Relaxed structures: amorphous Ta75Al25 oxide

A learned potential made each cell by melting and quenching, and DFT then relaxed it at 0 K.

A cell of the glass, with its volume free (Al8O72Ta24), relaxed in r2SCAN+rVV10:
104
Lattice="10.835 0 0 0 10.835 0 0 0 10.835" pbc="T T T"
O 4.035 6.223 0.15
O 0.436 5.182 0.266
O 1.602 7.934 0.34
Ta 8.508 2.041 0.427
O 5.816 10.559 0.367
Al 7.376 6.794 0.476
O 2.722 0.426 0.576
Ta 0.918 0.933 0.943
O 4.916 3.584 1.204
Al 3.282 7.334 1.247
O 4.083 8.962 1.195
O 6.948 1.938 1.314
Ta 0.211 6.859 1.366
O 8.903 6.492 1.458
O 8.867 3.68 1.609
O 6.702 8.048 1.585
O 9.768 1.207 1.661
O 2.034 6.294 2.044
Ta 6.142 9.722 2.039
Al 5.629 2.441 2.326
O 1.558 2.281 2.364
O 7.784 10.447 2.558
O 6.805 5.403 2.673
O 4.488 6.785 2.692
Ta 8.706 5.052 2.797
O 10.744 5.26 2.783
O 0.143 8.174 2.81
O 0.497 10.787 2.899
O 5.182 0.862 2.974
O 3.587 4.39 3.153
Ta 1.744 4.823 3.333
Ta 9.238 0.509 3.547
O 2.745 10.789 3.748
Ta 5.193 5.257 3.791
O 5.297 9.438 3.842
O 5.99 3.277 3.885
O 2.699 8.292 3.912
Al 4.377 7.973 3.977
Ta 1.466 1.549 4.117
Ta 1.182 9.269 4.053
O 8.988 6.586 4.284
O 10.426 1.768 4.401
O 8.645 4.098 4.548
O 9.523 9.761 4.519
O 7.943 1.473 4.621
Ta 4.423 0.348 4.734
O 1.541 3.478 4.709
O 1.82 5.988 4.743
Al 9.568 8.094 5.033
O 3.234 1.885 5.078
O 5.097 6.854 5.057
O 6.655 5.132 5.34
Ta 7.148 2.982 5.532
O 0.467 8.102 5.512
O 1.094 10.73 5.48
O 4.188 4.628 5.615
O 5.568 1.513 5.914
Ta 8.621 5.632 6.021
Al 2.843 3.424 6.077
O 4.094 9.994 6.203
O 8.503 7.672 6.385
O 10.4 5.777 6.586
Ta 1.498 6.443 6.605
Ta 5.265 5.816 6.847
O 1.31 2.22 6.885
O 8.442 3.883 6.935
O 3.163 7.333 6.87
O 6.029 3.79 7.145
O 2.083 4.759 7.108
Ta 0.82 0.376 7.319
O 5.677 7.831 7.423
Al 4.133 8.711 7.446
O 9.872 0.562 7.627
O 7.316 1.817 7.631
O 3.608 2.714 7.609
O 7.191 5.983 7.564
Ta 5.332 1.956 7.938
O 7.227 9.973 7.861
O 1.225 9.456 8.004
Ta 7.604 8.188 8.126
Al 8.265 0.48 8.32
O 4.664 5.388 8.529
O 0.923 6.907 8.527
O 9.498 8.789 8.636
O 0.262 3.888 8.674
Ta 1.833 2.814 8.819
Ta 7.401 4.244 8.752
O 1.924 0.907 8.854
O 4.75 0.639 9.08
O 8.85 5.615 9.117
O 3.746 9.054 9.135
Ta 10.662 5.543 9.394
O 5.857 3.117 9.464
Ta 0.315 8.755 9.552
O 8.605 3.23 9.755
O 7.293 7.816 9.889
O 3.041 3.677 9.964
O 8.39 0.627 10.051
O 6.664 5.291 10.444
O 0.699 2.256 10.548
Ta 4.689 4.602 10.477
O 10.177 7.353 10.51
Ta 4.067 10.238 10.521
O 0.25 10.268 10.702

A cell of the glass, with its volume free (Al8O72Ta24), relaxed in r2SCAN+rVV10:
104
Lattice="11.2227 0 0 0 11.2227 0 0 0 11.2227" pbc="T T T"
O 6.551 6.567 0.076
Ta 0.725 4.227 0.163
O 4.98 3.907 0.312
O 7.53 2.9 0.436
O 9.441 7.415 0.389
Ta 6.902 4.65 0.492
O 1.982 8.507 0.603
O 4.843 8.646 0.631
Al 9.266 2.701 0.753
O 1.327 0.597 0.949
O 7.427 9.142 0.93
Ta 8.598 10.608 0.892
O 2.275 3.907 1.225
O 0.098 5.774 1.221
O 8.527 5.067 1.332
O 10.914 3.17 1.397
Ta 6.337 7.732 1.502
Ta 3.86 4.821 1.726
O 3.413 6.564 1.658
O 7.193 0.381 1.787
Ta 3.423 8.816 1.878
Ta 9.795 6.445 2.031
O 5.869 5.401 2.158
O 3.36 10.653 2.186
O 9.627 10.285 2.339
O 9.097 2.156 2.55
O 7.775 7.211 2.839
Ta 1.824 0.551 2.852
O 10.52 7.805 3.103
O 5.063 8.238 3.053
Al 10.574 2.985 3.197
O 6.826 3.228 3.238
Ta 7.431 1.415 3.325
O 0.868 2.072 3.357
O 10.091 4.84 3.384
O 4.042 4.282 3.488
O 0.797 10.423 3.451
O 2.648 8.409 3.643
Al 10.555 9.475 3.616
O 5.634 1.125 4.149
Ta 5.929 4.623 4.137
O 2.966 0.798 4.681
O 5.595 6.519 4.708
O 8.339 0.698 4.778
O 7.708 5.245 4.781
Ta 3.955 7.679 4.779
O 7.723 9.181 4.752
Ta 7.48 7.374 4.935
O 9.958 2.982 4.981
Ta 9.684 4.998 5.282
O 2.92 6.292 5.343
O 10.121 9.652 5.332
O 5.389 3.577 5.581
O 9.362 6.977 5.562
Ta 4.806 1.734 5.708
O 0.208 5.255 5.682
Al 8.545 10.507 5.812
O 0.31 1.091 5.979
O 4.127 8.718 6.314
Ta 2.069 0.75 6.44
Al 1.501 6.199 6.379
Al 10.407 8.267 6.427
O 3.035 2.622 6.466
O 6.93 7.46 6.717
O 0.752 7.7 6.68
O 6.384 1.538 6.756
Ta 10.128 2.195 6.774
O 4.251 0.286 7.018
O 9.08 4.129 6.998
O 1.988 10.19 6.99
O 7.227 10.24 7.025
O 9.467 0.335 7.265
O 0.246 3.09 7.601
O 1.996 5.179 7.695
Al 7.484 8.679 7.81
O 9.34 8.673 7.781
Ta 3.487 9.508 8.019
Ta 6.12 0.304 8.227
Ta 2.278 3.43 8.178
O 2.15 1.341 8.319
O 9.167 2.297 8.668
O 5.206 9.867 8.712
O 3.059 7.835 8.816
O 3.883 3.676 9.036
Ta 9.006 4.349 8.992
O 9.633 6.123 9.015
Ta 9.471 0.41 9.275
O 5.69 1.651 9.411
O 7.605 11.147 9.394
O 0.089 0.458 9.533
O 7.585 8.151 9.461
O 0.168 8.206 9.562
O 2.591 10.314 9.649
O 7.351 4.609 9.716
Ta 9.393 7.935 9.795
O 1.387 3.028 10.004
Ta 1.756 7.615 10.187
Ta 1.897 0.733 10.315
Al 4.611 2.686 10.263
O 1.538 5.787 10.394
O 10.027 3.872 10.532
O 9.5 9.895 10.461
O 3.465 1.552 10.876
O 9.305 1.061 11.217

A cell of the glass, with its volume free (Al8O72Ta24), relaxed in r2SCAN+rVV10:
104
Lattice="11.3673 0 0 0 11.3673 0 0 0 11.3673" pbc="T T T"
O 10.696 10.768 0.149
O 6.056 1.852 0.319
O 4.191 10.709 0.354
Ta 7.84 2.573 0.629
O 1.241 3.352 0.628
O 8.338 9.147 0.62
O 8.442 0.749 0.871
Al 8.091 7.447 0.944
O 10.763 5.277 1.03
Al 1.959 8.049 1.068
O 6.421 7.126 1.234
Ta 4.773 6.35 1.26
O 5.187 4.441 1.385
O 3.801 8.068 1.429
O 0.075 8.401 1.356
O 2.126 9.835 1.515
Ta 0.374 10.481 1.708
Al 3.963 9.793 1.901
O 0.934 0.865 2.093
O 8.167 3.358 2.222
Ta 10.909 6.699 2.23
O 1.642 6.777 2.286
O 9.095 7.157 2.324
O 5.626 10.435 2.323
Ta 1.575 2.758 2.354
O 3.485 2.188 2.469
Ta 4.516 3.699 3.002
O 11.318 3.352 3.138
O 2.401 4.37 3.052
O 4.271 5.958 3.164
O 8.4 10.019 3.211
O 11.019 10.085 3.41
O 6.025 2.745 3.484
Al 2.524 6.065 3.662
O 3.564 9.566 3.734
O 9.874 1.25 3.808
O 7.01 5.274 3.824
Ta 6.599 10.281 3.824
Al 7.617 3.597 3.883
O 11.002 6.161 4.004
O 6.368 8.453 4.226
Ta 9.595 10.831 4.448
O 7.668 0.447 4.74
O 1.591 2.229 4.658
Ta 10.983 2.399 4.777
O 9.374 3.756 4.778
O 3.985 3.711 4.946
Ta 6.944 6.757 4.882
O 5.33 11.065 5.12
O 2.194 6.791 5.181
O 8.634 6.94 5.55
Ta 3.761 9.953 5.514
O 7.284 3.144 5.609
Al 10.307 6.397 5.571
O 11.261 0.282 5.667
Ta 3.235 2.265 5.807
O 2.804 0.241 5.932
O 9.203 9.818 5.962
Ta 6.754 1.336 6.253
O 5.894 6.397 6.338
O 10.983 7.868 6.292
Al 1.392 7.573 6.484
O 2.012 9.303 6.512
O 4.965 1.817 6.598
O 10.612 2.599 6.643
O 4.746 8.841 6.642
Ta 8.929 3.594 6.735
O 10.46 5.176 6.833
Ta 0.975 10.922 7.035
O 7.016 11.086 7.196
O 2.437 2.997 7.258
O 8.075 2.011 7.532
Ta 9.465 8.787 7.632
O 7.964 4.887 7.679
O 7.474 8.539 7.707
O 1.227 6.655 7.995
Ta 5.429 7.414 7.971
O 11.044 9.955 7.962
O 1.623 0.706 8.304
O 3.718 6.832 8.32
Al 10.972 5.856 8.451
O 9.801 7.223 8.569
Ta 6.688 10.158 8.782
O 5.118 0.01 8.923
Ta 2.215 2.529 9.143
O 6.333 6.234 9.137
O 8.777 10.025 9.21
O 5.491 8.797 9.309
O 9.836 4.632 9.391
O 2.762 4.281 9.457
O 0.467 2.738 9.648
Ta 7.964 5.333 9.608
Ta 2.432 6.238 9.656
O 0.592 5.495 9.982
O 3.439 1.707 10.326
O 6.925 11.046 10.509
O 7.365 3.895 10.6
Ta 4.969 0.621 10.718
O 1.925 7.688 10.723
Ta 11.049 4.007 10.946
O 8.511 6.545 10.906
O 3.874 6.051 11.014
Ta 8.808 10.63 11.119
O 9.643 2.831 11.311
